Relaxed structures: amorphous Ni84Zr9N7

A learned potential made each cell by melting and quenching, and DFT then relaxed it at 0 K.

A cell of the glass, with its volume free (N6Ni82Zr9), relaxed in r2SCAN:
97
Lattice="10.3777 0 0 0 10.3777 0 0 0 10.3777" pbc="T T T"
Ni 7.71 0.504 0.146
Ni 4.871 3.831 0.111
Ni 9.911 9.97 0.153
Ni 0.836 2.226 0.292
Ni 8.366 4.877 0.254
Ni 5.581 1.507 0.379
Ni 1.953 10.319 0.392
Ni 3.773 6.117 0.576
Ni 2.439 4.05 0.74
Ni 6.155 5.724 0.947
Ni 9.985 6.539 0.943
Ni 3.281 1.886 0.991
Ni 8.956 2.604 1.025
N 9.435 8.379 1.121
Ni 5.192 7.905 1.191
Ni 4.219 10.093 1.214
Ni 0.107 4.289 1.642
Ni 6.741 3.324 1.708
Ni 0.816 8.596 1.679
Ni 1.757 6.105 1.791
Ni 2.974 8.197 1.775
Ni 6.505 9.736 1.753
Ni 0.247 0.703 2.186
Ni 4.197 3.755 2.31
Ni 8.26 5.556 2.396
Ni 7.841 1.258 2.528
Ni 1.863 2.651 2.745
Ni 2.585 0.144 2.881
Ni 4.098 6.388 2.936
Ni 6.467 7.396 3.039
Zr 5.166 1.411 3.116
Zr 8.873 8.328 3.124
Ni 6.063 5.006 3.165
Ni 9.844 2.644 3.313
Ni 4.605 8.992 3.429
Ni 2.451 4.798 3.611
Ni 2.104 7.306 3.848
Zr 10.344 5.51 4.038
Ni 0.759 9.342 4.039
Ni 6.941 9.907 3.956
Ni 9.203 0.386 4.206
Ni 1.018 1.218 4.494
Zr 7.598 3.425 4.508
N 0.23 7.599 4.524
Ni 4.435 4.004 4.605
Ni 7.745 6.184 4.6
Ni 3.269 1.913 4.721
N 9.709 3.638 5.024
Ni 5.297 6.207 4.966
Ni 1.252 3.481 5.303
Ni 2.734 10.053 5.319
Ni 3.892 8.055 5.543
Ni 6.497 8.134 5.459
Ni 5.184 10.167 5.522
Ni 5.536 2.234 5.78
Ni 2.999 5.752 5.867
Ni 1.437 7.895 6.031
Ni 7.923 10.058 6.042
N 7.387 2.001 6.178
Zr 9.169 7.784 6.339
Ni 0.235 10.061 6.368
Ni 9.253 4.858 6.479
Zr 9.509 2.007 6.563
Ni 3.253 3.318 6.67
Ni 5.199 4.565 6.733
Ni 1.749 1.533 6.758
Ni 7.109 6.04 6.788
Ni 3.972 1.039 7.089
Ni 4.997 6.84 7.181
Ni 7.25 3.508 7.353
Ni 1.017 6.007 7.461
Ni 1.061 3.67 7.702
Ni 4.676 9.15 7.698
Ni 2.374 9.737 7.68
Ni 2.846 7.457 7.82
Ni 6.915 8.427 7.837
Zr 6.618 0.853 7.955
N 8.118 5.094 7.996
Ni 0.506 8.394 8.347
Ni 8.911 9.909 8.315
Ni 4.984 2.821 8.404
N 8.791 8.014 8.444
Ni 0.8 0.645 8.738
Ni 9.284 3.812 8.731
Zr 3.346 5.071 8.653
Ni 9.4 6.22 8.783
Ni 2.598 2.465 9.001
Ni 6.449 5.098 8.983
Ni 3.884 0.539 9.349
Ni 9.223 1.643 9.272
Ni 5.301 7.153 9.388
Ni 7.161 2.894 9.763
Ni 0.75 4.82 9.767
Ni 3.418 8.599 9.806
Ni 5.8 9.518 9.836
Ni 1.639 7.009 9.932
Zr 7.784 7.837 10.339

A cell of the glass, with its volume free (N8Ni85Zr9), relaxed in r2SCAN:
102
Lattice="10.511 0 0 0 10.511 0 0 0 10.511" pbc="T T T"
N 3.766 8.394 0.112
Ni 0.093 5.786 0.353
Ni 6.56 8.587 0.47
Ni 6.893 0.579 0.586
Ni 6.694 4.687 0.715
Zr 4.298 10.405 0.774
Ni 1.678 0.307 0.934
Ni 5.258 2.475 1.04
Ni 2.304 2.552 1.004
N 3.787 3.727 1.119
Ni 2.32 5.002 1.159
Ni 7.97 2.694 1.257
Ni 0.02 3.608 1.314
Ni 0.102 9.296 1.403
Ni 8.659 5.107 1.788
Ni 1.331 7.254 1.778
Ni 9.395 7.344 1.755
Zr 9.689 1.056 1.993
Ni 4.777 5.121 1.966
Ni 6.953 6.859 2.036
Zr 3.898 7.636 2.131
Ni 8.184 9.327 2.104
Ni 0.327 5.38 2.718
Ni 5.893 9.233 2.796
N 3.903 9.744 2.772
Ni 7.062 0.823 2.895
Ni 3.615 3.225 2.884
Ni 2.881 0.967 2.994
Ni 6.408 3.228 2.959
Ni 1.916 9.232 3.023
Ni 1.221 2.818 3.31
Ni 9.188 3.549 3.499
Ni 2.596 5.36 3.601
N 4.342 6.172 3.637
Ni 10.074 8.865 3.618
Ni 7.29 5.221 3.828
N 10.155 1.903 3.948
Ni 9.213 6.614 4.002
Ni 1.125 7.101 4.233
Ni 5.903 7.131 4.198
Ni 0.717 0.34 4.305
N 6.502 1.857 4.255
Ni 7.703 8.959 4.34
Ni 4.947 4.652 4.442
Ni 4.699 2.126 4.585
Ni 0.537 4.809 4.909
Zr 3.989 9.723 4.898
Ni 3.556 7.133 5.043
Ni 2.679 3.52 5.104
Ni 6.178 0.308 5.246
Zr 8.69 0.958 5.209
Ni 6.941 3.25 5.344
Ni 2.489 1.255 5.472
Ni 8.772 4.756 5.61
Ni 1.632 8.904 5.554
Ni 0.335 2.549 5.668
Ni 7.857 7.181 5.878
Ni 9.659 8.976 5.931
Ni 10.237 6.678 6.27
Ni 6.362 5.457 6.367
Ni 5.48 7.818 6.394
Ni 4.309 4.191 6.633
Ni 0.603 0.24 6.706
Zr 2.169 5.721 6.741
Ni 7.35 9.327 6.665
Ni 4.443 1.693 6.845
Ni 8.57 2.828 7.156
Ni 0.026 4.279 7.273
Ni 3.271 8.142 7.263
Ni 5.137 9.977 7.321
Ni 6.897 1.157 7.431
Ni 2.212 2.912 7.41
Ni 6.251 3.363 7.549
Ni 2.756 10.418 7.472
Ni 9.036 0.071 7.737
Ni 8.492 5.678 7.714
Ni 0.933 8.452 7.744
Ni 4.569 6.184 8.006
Ni 0.065 2.036 8.095
Ni 9.092 8.097 8.179
Ni 6.765 7.353 8.279
N 3.655 2.194 8.409
Ni 0.188 6.217 8.568
Ni 6.582 5.113 8.953
Ni 6.895 9.919 8.982
Ni 4.773 8.485 9.079
Ni 5.052 1.183 9.164
Ni 0.346 10.362 9.27
Ni 2.403 1.333 9.394
Zr 4.126 3.924 9.516
Ni 1.305 4.134 9.451
N 7.733 8.314 9.52
Ni 8.664 1.354 9.619
Zr 9.065 4.016 9.637
Ni 2.437 9.352 9.588
Ni 6.75 2.73 9.705
Zr 2.561 6.788 9.784
Ni 0.272 8.017 10.054
Ni 0.341 1.952 10.341
Ni 8.229 6.641 10.26
Ni 8.859 9.532 10.329
Ni 5.347 6.505 10.434

A cell of the glass, with its volume free (N6Ni82Zr9), relaxed in r2SCAN:
97
Lattice="10.3691 0 0 0 10.3691 0 0 0 10.3691" pbc="T T T"
Zr 2.289 7.267 0.302
Ni 7.869 0.797 0.442
Ni 4.047 3.009 0.376
Ni 1.778 4.385 0.635
Zr 9.554 8.865 0.62
Ni 6.68 9.208 0.626
Ni 4.168 9.539 0.713
Ni 1.763 10.052 0.683
Ni 1.743 2.073 0.766
N 0.17 7.044 1.008
Ni 5.572 1.119 1.157
Zr 5.324 7.093 1.212
Ni 10.046 1.081 1.355
Ni 8.306 2.83 1.401
Ni 3.797 5.194 1.543
Ni 7.655 5.356 1.465
Ni 3.405 1.021 2.122
Zr 5.91 3.878 2.227
Ni 0.111 3.566 2.289
Ni 9.677 6.006 2.289
Ni 7.607 7.638 2.251
Ni 2.79 3.295 2.512
Ni 1.029 7.616 2.596
Ni 8.233 9.905 2.628
Ni 2.819 9.192 2.66
Ni 5.621 9.518 2.722
Ni 1.669 5.262 2.945
N 5.134 0.91 2.991
Ni 6.943 1.522 3.043
Ni 0.473 9.894 2.984
Ni 1.267 1.685 3.236
Ni 3.294 6.954 3.151
Ni 9.238 1.525 3.507
Ni 8.372 3.818 3.525
Ni 5.644 6.635 3.673
Ni 4.564 2.435 3.826
Ni 7.913 6.046 3.964
Ni 3.947 4.831 4.095
Zr 9.427 8.135 4.369
Ni 6.907 8.526 4.415
Ni 4.281 8.625 4.438
Ni 10.195 5.29 4.457
Ni 1.71 8.532 4.661
Ni 5.497 0.43 4.882
Zr 2.838 0.572 4.936
Ni 0.008 2.95 4.872
Ni 2.281 3.312 4.882
Ni 6.211 4.636 4.948
Ni 8.058 0.177 5.035
Ni 6.984 2.468 5.128
Ni 1.994 6.088 5.187
Ni 0.188 0.377 5.359
Ni 8.403 4.444 5.855
N 4.638 4.782 5.875
Ni 4.471 6.65 5.863
Ni 4.786 2.853 6.094
Ni 6.979 6.708 6.064
N 1.816 7.542 6.242
Ni 5.603 8.898 6.349
Ni 8.856 2.029 6.374
Ni 0.766 4.448 6.487
Ni 9.554 6.31 6.649
Ni 7.99 8.741 6.622
Ni 0.32 8.494 6.664
Ni 3.209 8.612 6.651
Ni 3.12 4.624 6.877
Ni 2.665 2.303 7.076
Ni 4.186 0.447 7.19
Zr 6.686 0.849 7.245
Ni 1.715 0.098 7.37
Ni 0.449 2.072 7.457
Ni 5.428 5.086 7.544
Ni 7.074 3.389 7.611
Ni 9.507 10.345 7.567
Ni 1.639 6.576 7.782
Ni 9.421 3.919 7.952
Ni 7.71 5.77 8.104
Ni 4.643 2.785 8.447
Ni 9.154 7.873 8.427
Zr 5.665 7.694 8.49
Ni 1.532 3.819 8.668
Ni 8.63 1.846 8.868
Ni 3.257 9.263 8.902
Ni 0.869 8.886 8.979
Ni 7.686 9.588 8.97
Ni 2.932 1.228 9.27
Ni 3.625 5.014 9.301
Ni 5.33 0.373 9.354
N 1.825 5.572 9.425
Ni 0.446 0.845 9.458
Zr 10.061 5.816 9.724
Ni 8.03 4.158 9.84
Ni 6.432 2.475 9.883
Ni 5.871 4.988 9.993
N 4.185 7.986 9.983
Ni 7.566 7.042 10.13
Ni 10.147 3.098 10.244

A cell of the glass, with its volume free (N8Ni86Zr9), relaxed in r2SCAN:
103
Lattice="10.5257 0 0 0 10.5257 0 0 0 10.5257" pbc="T T T"
Ni 4.048 8.684 0.281
Ni 4.183 0.755 0.421
Ni 9.873 2.405 0.457
Ni 6.916 4.724 0.61
Zr 2.31 6.021 0.611
Ni 5.229 2.855 0.733
Ni 8.647 6.355 0.882
Ni 4.967 6.116 0.961
Ni 6.763 7.802 1.027
Ni 9.043 8.851 0.96
Ni 0.374 0.131 1.063
Zr 2.021 2.334 1.293
Ni 10.467 4.828 1.271
Ni 1.272 8.463 1.355
Ni 8.692 0.715 1.634
N 0.126 3.118 2.039
Ni 2.737 10.234 1.952
Ni 3.538 4.228 2.138
Ni 5.085 9.781 2.057
Ni 6.509 1.378 2.161
Zr 8.375 3.261 2.394
Ni 3.386 7.82 2.509
Ni 7.402 9.618 2.527
Ni 6.881 5.897 2.598
Ni 4.298 1.596 2.765
Ni 5.697 3.775 2.844
Ni 8.511 7.647 2.956
Ni 10.522 1.553 3.066
Ni 9.902 9.621 3.073
Zr 0.535 6.884 3.246
Ni 5.755 7.919 3.277
Ni 0.968 4.134 3.369
Ni 9.111 5.431 3.38
Ni 2.231 1.039 3.809
Ni 2.737 5.782 3.828
Ni 1.647 9.096 3.753
Ni 8.381 0.975 4.06
Ni 3.85 9.938 4.093
Ni 5.13 5.763 4.182
Ni 6.043 10.467 4.15
Ni 6.228 2.234 4.505
Ni 7.259 4.375 4.494
Zr 3.516 3.314 4.633
Ni 7.429 6.693 4.794
Ni 3.809 7.699 4.819
Ni 8.17 9.186 4.847
Ni 0.298 0.164 4.996
Ni 0.977 2.483 5.128
Ni 9.513 3.81 5.155
Ni 10.325 8.428 5.34
Ni 6.067 8.461 5.537
Ni 9.807 6.116 5.598
Ni 1.306 4.761 5.661
Ni 1.68 7.06 5.93
Ni 2.458 9.341 5.986
Ni 7.164 0.482 6.071
Ni 5.568 4.335 6.086
Ni 3.611 5.737 6.154
Ni 9.46 1.645 6.345
Ni 4.749 10.257 6.311
Ni 2.778 1.272 6.368
Ni 7.551 2.88 6.408
N 0.786 1.184 6.475
Ni 7.907 5.151 6.635
Ni 5.281 2.07 6.681
Ni 8.113 7.641 6.815
N 0.918 8.618 6.92
Ni 6.052 6.468 7.101
Ni 4.368 8.013 7.12
Ni 3.602 3.698 7.39
Zr 9.343 9.856 7.411
Ni 0.99 2.744 7.514
N 4.182 0.957 7.64
Ni 9.9 4.724 7.702
Ni 10.308 7.248 7.666
Ni 6.579 9.306 7.746
Ni 1.359 10.371 7.845
Ni 1.749 5.327 7.952
Ni 7.431 1.173 8.219
Ni 4.119 5.916 8.503
Ni 9.24 2.539 8.608
N 2.252 3.581 8.621
Zr 6.32 3.999 8.623
Zr 2.321 7.948 8.617
Ni 4.252 9.943 8.698
Ni 8 6.162 8.803
Ni 2.886 1.703 8.874
Ni 5.268 1.653 9.06
Ni 5.707 7.623 9.311
Ni 8.213 8.372 9.339
Ni 0.625 1.271 9.47
Ni 0.818 3.851 9.711
Ni 0.084 9.039 9.714
Ni 9.008 0.315 9.835
Ni 10.395 6.214 9.767
Ni 3.502 3.903 9.951
Ni 8.89 4.346 9.984
N 3.991 7.001 10.041
Ni 2.235 10.227 10.134
N 1.047 7.52 10.297
Ni 7.484 2.229 10.445
N 5.201 4.526 10.444
Zr 6.531 10.18 10.396

A cell of the glass, with its volume free (N6Ni82Zr9), relaxed in r2SCAN:
97
Lattice="10.3637 0 0 0 10.3637 0 0 0 10.3637" pbc="T T T"
Ni 7.615 2.263 0.419
Ni 10.19 5.365 0.443
Ni 2.417 6.887 0.457
Ni 1.918 9.382 0.531
N 7.603 0.435 0.921
Ni 4.213 8.368 0.969
Zr 9.803 0.939 1.123
Ni 1.08 3.326 1.22
Ni 5.817 10.095 1.2
Ni 6.504 7.613 1.302
Zr 10.141 7.862 1.366
Ni 4.764 1.898 1.542
Ni 3.995 4.258 1.542
Ni 2.216 1.321 1.558
Ni 9.032 3.637 1.663
Ni 6.475 3.861 1.94
Ni 8.074 5.768 1.855
N 8.212 7.51 2.215
Ni 1.963 5.445 2.29
Ni 3.607 10.09 2.325
Ni 4.141 6.491 2.351
Ni 2.311 7.885 2.538
N 9.869 9.703 2.477
Zr 7.764 9.478 2.761
N 5.952 2.24 2.867
Ni 1.277 9.942 2.948
Ni 7.793 2 2.988
Ni 2.618 3.066 3.06
Ni 10.185 5.212 3.064
Ni 5.139 8.504 3.21
Ni 0.065 2.729 3.292
Ni 6.095 5.875 3.384
Ni 5.389 0.626 3.64
Ni 8.053 4.428 3.904
Ni 9.609 0.553 3.991
Ni 3.739 4.92 4.05
Ni 8.567 6.822 3.987
Ni 2.855 1.07 4.106
Ni 2.986 9.031 4.451
Zr 5.762 3.33 4.644
Ni 1.471 4.272 4.591
Zr 0.802 7.277 4.664
Ni 4.38 7.043 4.945
Ni 6.796 8.104 4.876
Ni 7.229 0.199 5.081
Ni 8.789 2.477 5.052
Ni 9.048 8.834 5.242
Ni 0.921 2.065 5.381
Ni 0.953 9.933 5.354
Ni 9.816 4.836 5.623
Ni 5.003 9.314 5.56
Ni 3.313 2.897 5.742
Ni 6.545 5.961 5.691
Ni 2.438 5.856 5.897
Ni 5.093 1.171 6.086
Ni 2.883 0.359 6.297
Ni 9.3 0.497 6.388
Ni 7.681 4.066 6.388
Ni 4.488 5.041 6.406
Ni 8.659 6.776 6.558
Ni 2.671 8.213 6.719
Ni 7.298 1.646 6.858
Ni 9.52 2.775 7.216
Ni 0.606 6.473 7.208
Ni 0.099 8.823 7.189
Ni 5.509 3.077 7.343
N 6.927 6.867 7.427
Ni 5.102 7.39 7.357
Zr 7.458 9.073 7.394
Ni 0.837 1.084 7.515
Zr 1.492 3.788 7.556
Ni 4.557 9.837 7.773
Ni 3.474 1.747 8.059
Ni 6.324 5.204 8.098
Ni 2.923 6.243 8.156
Ni 9.297 5.109 8.297
Ni 3.917 4.17 8.525
Ni 2.179 9.91 8.455
Ni 7.594 3.196 8.581
Ni 8.793 1.026 8.715
Ni 9.435 7.511 8.958
Ni 1.308 7.795 9.046
Ni 3.58 8.192 9.138
Zr 6.021 1.073 9.185
N 0.451 4.579 9.271
Ni 7.266 7.009 9.305
Ni 10.331 9.724 9.407
Ni 5.75 8.782 9.547
Ni 1.375 1.44 9.725
Ni 9.823 3.081 9.664
Ni 5.605 3.497 10.037
Ni 3.799 0.265 10.145
Ni 2.155 4.774 10.063
Ni 8.019 9.363 10.105
Ni 3.275 2.684 10.243
Ni 7.659 4.76 10.242
Zr 4.953 5.988 10.238

A cell of the glass, with its volume free (N8Ni86Zr9), relaxed in r2SCAN:
103
Lattice="10.5447 0 0 0 10.5447 0 0 0 10.5447" pbc="T T T"
Zr 9.815 1.086 0.195
Ni 5.012 3.069 0.234
Ni 1.797 8.567 0.366
Ni 4.032 7.524 0.532
Ni 7.161 1.865 0.682
Ni 2.202 0.494 0.8
N 1.089 2.076 0.815
Ni 0.071 6.824 0.845
N 8.822 2.91 0.962
Ni 3.933 5.035 0.998
Ni 5.929 9.08 1.034
Ni 10.006 9.176 0.967
Ni 2.818 2.77 1.129
Ni 4.873 0.939 1.313
Zr 0.186 4.047 1.287
Ni 8.269 7.576 1.264
Ni 6.007 6.578 1.439
N 9.144 5.812 1.466
Ni 7.846 10.32 1.826
Ni 3.525 9.489 1.935
Zr 7.555 4.335 2.008
Ni 4.664 3.225 2.522
Zr 2.151 6.82 2.472
Ni 8.91 1.831 2.613
Ni 1.228 9.574 2.563
Ni 0.915 1.536 2.657
Ni 4.837 7.88 2.954
Ni 6.491 1.821 3.088
Ni 2.508 4.053 3.127
Ni 4.591 5.529 3.11
Ni 7.171 8.386 3.117
Ni 3.241 1.057 3.166
N 0.866 5.166 3.256
Ni 9.583 9.005 3.333
Ni 5.334 10.266 3.327
Zr 9.459 6.365 3.539
Ni 0.111 3.474 3.788
N 7.805 5.044 4.056
Ni 3.211 9.175 4.219
Ni 6.13 4.037 4.279
Ni 6.433 6.461 4.283
Ni 8.361 3.205 4.502
Ni 1.038 8.182 4.547
Zr 7.764 10.515 4.535
Ni 1.506 0.197 4.627
Ni 10.051 1.339 4.559
Ni 4.498 2.349 4.671
Ni 3.504 6.947 4.68
Ni 3.871 4.526 5.079
Ni 5.755 8.717 5.061
Ni 2.126 2.579 5.224
Zr 1.383 5.301 5.413
Ni 8.073 7.995 5.379
Ni 4.032 0.274 5.564
Ni 6.634 2.06 5.569
Ni 10.094 9.633 5.81
Ni 8.082 5.479 5.892
Ni 10.088 3.316 6.029
Ni 10.118 7.125 6.18
Ni 8.766 1.166 6.513
Ni 0.585 1.23 6.645
Ni 1.919 7.559 6.631
Ni 4.075 8.517 6.565
Ni 5.751 4.42 6.663
Ni 6.166 6.94 6.695
Ni 1.996 9.844 6.706
Ni 3.907 6.171 6.769
Ni 6.14 10.527 6.825
Ni 4.872 2.004 7.085
Ni 7.963 3.327 7.121
Ni 3.544 3.864 7.319
Ni 8.183 9.463 7.347
Ni 2.637 1.609 7.451
Ni 1.287 3.55 7.499
Ni 9.736 5.092 7.583
Ni 8.39 7.153 7.826
Ni 3.983 10.329 7.991
Ni 2.033 5.722 8.076
N 6.14 1.263 8.203
Ni 9.926 2.518 8.306
Ni 7.281 5.206 8.274
Ni 10.02 10.541 8.297
Ni 5.545 8.601 8.517
N 7.372 8.477 8.635
Ni 7.899 1.231 8.664
Ni 6.179 3.047 8.788
Zr 0.239 7.697 8.83
Ni 3.05 7.978 8.754
Zr 4.676 5.818 9.061
Ni 1.787 10.301 9.067
Ni 1.378 2.144 9.462
Ni 0.446 4.674 9.452
Ni 3.704 1.557 9.606
Ni 2.845 4.011 9.631
Ni 5.864 0.39 9.742
Ni 8.42 3.524 9.709
N 0.155 9.597 9.789
Ni 6.893 7.178 9.855
Ni 8.868 5.82 10.047
Ni 7.892 9.52 10.031
Ni 3.908 9.712 10.223
Ni 6.456 4.847 10.429
Ni 2.118 6.178 10.393
